Relaxed surfaces of Sr3Nb2O7 (I4/mmm)

Miller indices refer to the conventional cell with roughly a = 4.0 Å, c = 20.8 Å. A slab's termination, or an adsorbate's site, needn't be the most stable one. Unless it was free, the lattice is the bulk crystal's, which may come from another functional.

A (001) slab (4 Nb, 14 O and 6 Sr atoms), relaxed in r2SCAN:
24
Lattice="4.0216 0 0 0 4.0216 0 0 0 33.9684" pbc="T T F"
O 0 0 7.744
Sr 2.011 2.011 7.969
Nb 0 0 9.75
O 2.011 0 9.773
O 0 2.011 9.773
O 0 0 11.788
Sr 2.011 2.011 11.812
Nb 0 0 13.824
O 2.011 0 13.808
O 0 2.011 13.808
Sr 2.011 2.011 15.661
O 0 0 15.892
O 2.011 2.011 18.076
Sr 0 0 18.308
Nb 2.011 2.011 20.144
O 2.011 0 20.16
O 0 2.011 20.16
Sr 0 0 22.156
O 2.011 2.011 22.18
O 2.011 0 24.195
O 0 2.011 24.195
Nb 2.011 2.011 24.219
Sr 0 0 26
O 2.011 2.011 26.224

A (103) slab (12 Nb, 42 O and 18 Sr atoms), relaxed in r2SCAN:
72
Lattice="4.0216 0 0 0 24.0058 0 0 0 25.8304" pbc="T T F"
Sr 0 16.773 7.629
O 0 0.252 7.8
Sr 2.011 4.496 8.087
O 0 21.327 8.317
Sr 2.011 22.788 8.411
O 2.011 16.095 8.599
O 2.011 9.556 8.716
Nb 0 1.762 8.837
O 2.011 1.973 8.874
O 0 14.213 9.131
O 0 3.8 9.23
Nb 2.011 14.241 9.165
O 0 18.429 9.308
O 2.011 6.43 9.468
Sr 0 10.896 9.573
Nb 0 20.323 9.863
Nb 2.011 8.293 10.053
O 2.011 20.303 10.054
O 0 8.277 10.271
O 2.011 12.681 10.431
O 0 1.02 10.622
Sr 2.011 17.725 10.667
Sr 0 5.742 10.944
O 0 22.053 11.05
O 2.011 9.974 11.301
Sr 2.011 2.214 11.544
Sr 0 14.146 11.706
O 0 19.362 11.822
O 2.011 7.355 12.024
Nb 0 23.675 12.175
O 2.011 23.714 12.234
O 0 11.645 12.33
Nb 2.011 11.634 12.355
O 2.011 4.472 12.528
O 0 16.486 12.593
Sr 2.011 21.01 12.732
Sr 0 8.935 13.098
O 2.011 13.459 13.237
O 0 1.467 13.302
Nb 0 18.311 13.475
O 2.011 18.3 13.501
O 0 6.231 13.596
Nb 2.011 6.271 13.655
O 0 22.59 13.806
O 2.011 10.583 14.009
Sr 2.011 15.799 14.124
Sr 0 3.726 14.286
O 0 19.971 14.529
O 2.011 7.892 14.781
Sr 2.011 0.198 14.887
O 2.011 4.919 15.208
Sr 0 12.221 15.164
O 0 17.264 15.4
O 2.011 21.668 15.56
O 0 9.642 15.776
Nb 0 21.652 15.777
Nb 2.011 9.622 15.967
Sr 2.011 19.049 16.257
O 0 23.515 16.362
O 2.011 11.517 16.522
O 2.011 2.139 16.6
Nb 0 15.704 16.666
O 2.011 15.732 16.7
O 0 3.966 16.956
Nb 2.011 4.177 16.994
O 0 20.389 17.114
O 0 13.851 17.231
Sr 0 7.157 17.419
O 2.011 8.618 17.514
Sr 0 1.443 17.743
O 2.011 5.687 18.03
Sr 2.011 13.172 18.202

A (101) slab (12 Nb, 42 O and 18 Sr atoms), relaxed in r2SCAN:
72
Lattice="4.0216 0 0 0 21.1398 0 0 0 27.2445" pbc="T T F"
Sr 0 9.984 7.997
O 2.011 12.37 8.137
O 0 1.981 8.236
Sr 2.011 3.326 8.635
Sr 0 13.928 8.68
O 0 16.292 9.212
O 2.011 5.668 9.278
Nb 2.011 7.589 9.332
O 0 7.737 9.319
O 2.011 18.299 9.347
Nb 0 18.269 9.411
O 2.011 9.75 9.573
O 0 20.29 9.673
Nb 0 1.139 9.908
O 0 11.711 10.029
Nb 2.011 11.73 9.983
O 2.011 1.171 10.097
O 2.011 13.782 10.545
O 0 3.166 10.665
Sr 2.011 16.171 10.95
Sr 0 5.549 11.028
O 2.011 7.637 11.342
O 0 18.051 11.306
Sr 2.011 20.033 11.494
Sr 0 9.37 11.711
O 0 0.731 11.979
O 2.011 11.334 11.984
Sr 2.011 2.622 12.323
Sr 0 13.205 12.373
O 2.011 5.079 12.84
O 0 15.599 12.89
O 0 7.077 13.275
Nb 2.011 7.074 13.282
Nb 0 17.613 13.276
O 2.011 17.607 13.284
O 0 19.587 13.592
O 2.011 9.063 13.652
Nb 0 0.435 13.963
O 2.011 0.433 13.969
O 0 11.042 13.96
Nb 2.011 11.036 13.968
O 0 2.431 14.404
O 2.011 13.05 14.354
Sr 0 4.887 14.922
Sr 2.011 15.444 14.872
O 2.011 6.778 15.266
O 0 17.315 15.261
Sr 2.011 19.279 15.533
Sr 0 8.617 15.75
O 2.011 10.599 15.938
O 0 21.012 15.902
Sr 2.011 1.961 16.217
Sr 0 12.479 16.295
O 2.011 4.343 16.58
O 0 14.867 16.7
O 0 6.339 17.147
O 2.011 16.938 17.215
Nb 2.011 6.371 17.337
Nb 0 16.919 17.262
O 2.011 8.36 17.572
O 0 18.899 17.672
Nb 2.011 10.38 17.833
O 0 10.351 17.898
O 2.011 20.913 17.925
Nb 0 21.06 17.912
O 0 1.841 17.966
O 2.011 12.357 18.033
Sr 0 4.183 18.61
Sr 2.011 14.721 18.565
O 2.011 5.529 19.009
O 0 16.279 19.108
Sr 2.011 18.665 19.248

A (100) slab (12 Nb, 42 O and 18 Sr atoms), relaxed in r2SCAN:
72
Lattice="4.0216 0 0 0 20.7537 0 0 0 25.454" pbc="T T F"
O 0 0 7.688
O 2.011 8.537 7.672
O 2.011 12.217 7.672
O 2.011 2.011 7.801
Sr 0 10.377 7.841
O 2.011 18.742 7.801
Nb 0 2.021 7.85
Sr 0 6.413 7.879
Sr 0 14.341 7.879
Nb 0 18.733 7.85
O 0 4.019 8.066
O 0 16.735 8.066
O 2.011 6.288 9.491
O 2.011 14.466 9.491
Sr 2.011 0 9.591
Nb 2.011 8.351 9.622
Nb 2.011 12.403 9.622
Sr 2.011 3.848 9.72
O 0 8.343 9.664
O 0 12.41 9.664
Sr 2.011 16.906 9.72
O 0 1.843 9.773
O 2.011 10.377 9.802
O 0 18.911 9.773
O 2.011 8.252 11.643
O 2.011 12.502 11.643
O 0 4.102 11.738
Sr 0 10.377 11.732
O 0 16.652 11.738
Nb 0 2.004 11.778
O 2.011 2.008 11.786
Sr 0 6.519 11.775
Sr 0 14.235 11.775
Nb 0 18.75 11.778
O 2.011 18.746 11.786
O 0 0 11.908
O 2.011 10.377 13.546
Sr 2.011 0 13.722
Sr 2.011 3.858 13.679
O 2.011 6.275 13.716
O 0 8.369 13.668
Nb 2.011 8.373 13.676
O 0 12.385 13.668
Nb 2.011 12.381 13.676
O 2.011 14.479 13.716
Sr 2.011 16.896 13.679
O 0 2.125 13.811
O 0 18.629 13.811
O 0 0 15.652
Sr 0 6.529 15.734
O 2.011 8.534 15.681
O 2.011 12.22 15.681
Sr 0 14.224 15.734
Nb 0 2.026 15.832
O 2.011 2.033 15.79
Nb 0 18.728 15.832
O 2.011 18.72 15.79
Sr 0 10.377 15.863
O 0 4.089 15.964
O 0 16.665 15.964
O 2.011 6.358 17.388
O 2.011 14.396 17.388
Sr 2.011 0 17.613
Sr 2.011 3.964 17.575
Nb 2.011 8.356 17.604
Nb 2.011 12.398 17.604
Sr 2.011 16.79 17.575
O 0 8.365 17.653
O 0 12.388 17.653
O 0 1.84 17.782
O 2.011 10.377 17.766
O 0 18.914 17.782

A (001) slab (16 Nb, 56 O and 24 Sr atoms), relaxed in r2SCAN:
96
Lattice="8.0432 0 0 -4.0216 8.0432 0 0 0 33.9684" pbc="T T F"
O 3.741 0.037 7.742
O 0.228 3.9 7.749
O 3.738 3.979 7.741
O 0.225 0.115 7.751
Sr 2.025 2.007 7.881
Sr 6.129 2.005 7.933
Sr 1.987 5.823 7.916
Sr -2.035 6.237 7.918
O 6.025 4.034 9.522
O 2.003 8.023 9.528
Nb -0.018 4.017 9.734
Nb 4.027 4.016 9.713
O -0.006 6.026 9.676
O 4.016 6.032 9.678
Nb 0.005 8.042 9.715
Nb 4.004 8.041 9.738
O -0.049 2.008 9.849
O 4.052 2.007 9.792
O 2.004 4.02 9.959
O -2.017 8.039 9.959
Sr 2.011 2.007 11.772
Sr 6.023 2.007 11.806
O -0.182 4.083 11.761
O 4.188 4.069 11.753
Sr 2.001 6.002 11.789
Sr -2.02 6.059 11.791
O 0.165 7.989 11.756
O 3.842 7.976 11.766
O 2.004 4.017 13.636
O -2.018 8.041 13.641
O -0.021 2.006 13.734
O 4.027 2.009 13.727
Nb 4.025 -0.001 13.793
Nb -0.018 4.02 13.794
Nb 4.025 4.019 13.788
O -0.008 6.032 13.824
O 4.014 6.027 13.819
Nb 4.003 8.035 13.799
O 6.024 4.025 13.918
O 2.003 8.034 13.925
Sr 1.997 2.011 15.636
Sr 6.029 2.014 15.627
Sr 1.998 5.943 15.625
Sr -2.009 6.102 15.627
O 0.119 3.982 15.841
O 0.121 0.013 15.861
O 3.887 0.055 15.858
O 3.892 3.979 15.86
O 6.15 2.044 18.041
O -1.888 5.969 18.043
O 1.878 6.011 18.041
O 1.88 2.042 18.06
Sr 0.001 0.081 18.277
Sr 0.002 4.013 18.265
Sr 4.014 4.009 18.274
Sr -0.014 7.965 18.274
O 4.018 1.999 19.984
O 4.018 6.033 19.977
Nb 2.017 2.004 20.108
Nb 6.017 2.004 20.114
Nb -2.026 6.024 20.108
Nb 2.017 6.032 20.103
O -2.015 8.035 20.078
O 2.007 8.04 20.082
O 2.02 4.018 20.168
O 6.015 4.015 20.174
O -0.005 2.006 20.265
O -0.005 6.026 20.26
Sr -0.002 0.022 22.112
O 2.181 1.94 22.14
O 5.854 1.955 22.148
Sr -0.012 4.017 22.129
Sr 4.019 4.017 22.095
O -2.187 6.078 22.145
O 2.179 6.091 22.135
Sr -0.003 8.008 22.11
O -0.005 2.004 23.942
O -0.005 6.028 23.942
O 2.048 4.016 24.053
O 5.991 4.016 24.11
Nb 2.017 2.007 24.167
Nb 6.015 2.008 24.188
Nb -2.028 6.025 24.187
Nb 2.017 6.026 24.163
O -2.016 8.041 24.225
O 2.004 8.034 24.224
O 4.017 1.99 24.379
O 4.017 6.044 24.373
Sr 0.012 0.201 25.985
Sr -0.026 4.016 26.021
Sr 3.913 4.019 25.968
Sr 0.013 7.83 25.984
O 6.304 2.045 26.16
O 1.771 2.124 26.153
O 1.774 5.909 26.15
O -1.742 5.987 26.159
